Relaxed structures from a DFT study of these cases:
- bulk polar (Pca21) Hf0.5Zr0.5O2; ordered alloy, stress-free
- bulk hcp Ru; stress-free
- a shorted capacitor of polar (Pca21) Hf0.5Zr0.5O2 (111) between Ru(0001) electrodes; 10 cation planes thick, ordered alloy, hcp Ru strained to fit the film, abrupt single-domain model

They can include metastable forms, forms that only their symmetry keeps from distorting, and reference structures, such as a clean host or a free molecule. Many lattices were held, and may come from another functional. Learned potentials proposed many of the starting structures, and made any amorphous part.

A periodic stack of film and electrode (20 Hf, 80 O, 42 Ru and 20 Zr atoms), relaxed in r2SCAN+rVV10 with its third lattice vector free:
162
Lattice="-3.4862 6.227 0 -7.2698 0 0 1.9425 -2.5721 42.6595" pbc="T T T"
Hf -8.913 3.223 0.125
O -3.481 1.997 0.458
O -6.898 2.94 0.929
O -8.997 5.385 0.891
O -0.606 0.398 1.675
O -4.553 3.765 1.894
O -3.286 0 2.038
O -1.823 3.204 2.227
O -5.436 1.171 2.743
Hf -3.518 2.045 2.713
Zr -7.244 2.097 2.853
Zr -8.632 5.278 2.957
Hf -5.128 5.348 3.046
O -6.901 4.113 3.47
O -1.72 1.213 3.776
O -3.182 5.109 3.847
O -4.062 2.536 4.602
O -8.035 5.847 4.927
O -6.79 2.121 5.037
O -5.311 5.328 5.179
O -8.924 3.299 5.65
Hf -6.976 4.146 5.698
Zr -3.464 4.218 5.802
Zr -1.367 1.169 5.884
Hf -5.122 1.253 5.99
O -6.904 0.004 6.415
O -5.185 3.336 6.73
O -3.177 1.015 6.801
O -7.539 4.639 7.578
O -8.043 1.74 7.866
O -3.001 4.24 7.983
O -5.311 1.222 8.119
Hf -6.978 0.041 8.641
O -5.139 5.416 8.605
Zr -3.463 0.113 8.752
Zr -4.85 3.289 8.844
Hf -8.606 3.369 8.945
O -3.124 2.124 9.37
O -8.674 5.46 9.682
O -6.661 3.122 9.755
O -0.272 0.532 10.525
O -4.259 3.859 10.819
O -3.002 0.131 10.932
O -8.797 3.342 11.072
O -5.139 1.308 11.558
Hf -3.194 2.159 11.594
Zr -6.95 2.229 11.704
Zr -8.338 5.409 11.794
Hf -4.824 5.489 11.896
O -6.61 4.243 12.321
O -1.407 1.351 12.632
O -2.879 5.244 12.706
O -3.76 2.653 13.477
O -4.26 -0.247 13.77
O -6.491 2.251 13.884
O -1.53 -0.765 14.024
O -8.628 3.428 14.508
Hf -6.682 4.279 14.545
Zr -1.071 1.303 14.745
Zr -3.17 4.349 14.656
Hf -4.827 1.383 14.847
O -6.613 0.136 15.273
O -4.896 3.471 15.585
O -2.882 1.139 15.657
O -7.249 4.773 16.427
O -7.748 1.872 16.722
O -2.709 4.37 16.834
O -5.018 1.355 16.975
O -1.36 -0.678 17.456
Hf -6.685 0.171 17.494
Zr -3.172 0.242 17.603
Zr -4.56 3.422 17.699
Hf -8.315 3.501 17.799
O -2.83 2.257 18.225
O -4.901 -0.638 18.531
O -6.371 3.264 18.61
O -7.255 0.666 19.379
O -3.957 4.001 19.671
O -2.708 0.259 19.777
O -8.506 3.473 19.931
O -4.848 1.45 20.371
Hf -2.907 2.287 20.445
Zr -4.56 -0.677 20.639
Zr -6.663 2.356 20.559
Hf -1.045 -0.601 20.746
O -6.312 4.373 21.172
O -1.127 1.479 21.493
O -6.368 -0.833 21.568
O -3.496 2.798 22.325
O -3.927 -0.063 22.569
O -6.193 2.347 22.724
O -1.224 -0.625 22.889
O -8.335 3.555 23.323
Hf -6.393 4.408 23.36
Zr -2.891 4.46 23.49
Zr -0.76 1.424 23.602
Hf -4.515 1.502 23.727
O -6.261 0.253 24.16
O -4.658 3.6 24.441
O -2.569 1.374 24.54
O -3.593 -1.161 25.126
O -7.321 2.066 25.529
O -2.472 4.444 25.64
O -4.688 1.534 25.918
O -1.019 -0.437 26.165
Hf -6.392 0.302 26.333
Zr -2.896 0.3 26.474
Zr -4.216 3.563 26.532
Hf -8.037 3.631 26.552
O -2.407 2.392 27.128
O -6.117 3.957 27.217
O -4.712 -0.58 27.267
Ru -1.821 2.678 29.184
Ru -6.291 3.655 29.245
Ru -0.276 -1.637 29.288
Ru -4.923 -0.737 29.287
Ru -2.255 0.102 29.343
Ru -6.986 0.965 29.258
Ru -4.345 1.869 29.312
Ru -1.813 -1.413 31.341
Ru -6.488 -0.492 31.335
Ru -3.844 0.379 31.34
Ru -1.232 1.274 31.338
Ru -5.901 2.15 31.313
Ru -3.272 3.058 31.313
Ru -7.936 3.926 31.265
Ru -0.264 -1.692 33.425
Ru -4.923 -0.816 33.412
Ru -2.299 0.088 33.429
Ru -6.958 0.986 33.428
Ru -4.343 1.874 33.421
Ru -1.717 2.767 33.41
Ru -6.392 3.64 33.41
Ru -1.812 -1.407 35.547
Ru -3.866 0.366 35.539
Ru -6.49 -0.514 35.56
Ru -1.24 1.273 35.571
Ru -5.904 2.143 35.559
Ru -3.261 3.047 35.573
Ru -7.935 3.924 35.56
Ru -4.934 -0.801 37.641
Ru -2.311 0.085 37.634
Ru -6.358 3.651 37.638
Ru -0.28 -1.708 37.692
Ru -6.98 0.957 37.693
Ru -4.32 1.853 37.662
Ru -1.723 2.756 37.722
Ru -3.828 0.373 39.633
Ru -5.868 2.124 39.643
Ru -4.341 -2.205 39.684
Ru -1.812 -1.428 39.664
Ru -6.469 -0.58 39.704
Ru -1.29 1.25 39.753
Ru -3.346 3.007 39.784
O -5.839 1.872 41.607
O -3.669 -1.512 41.804
O 0.899 -0.956 41.753
O -1.311 1.608 41.862
O -3.486 2.761 42.159
Zr -3.215 0.601 42.52
Hf -1.555 3.61 42.484
Zr -5.364 3.628 42.556
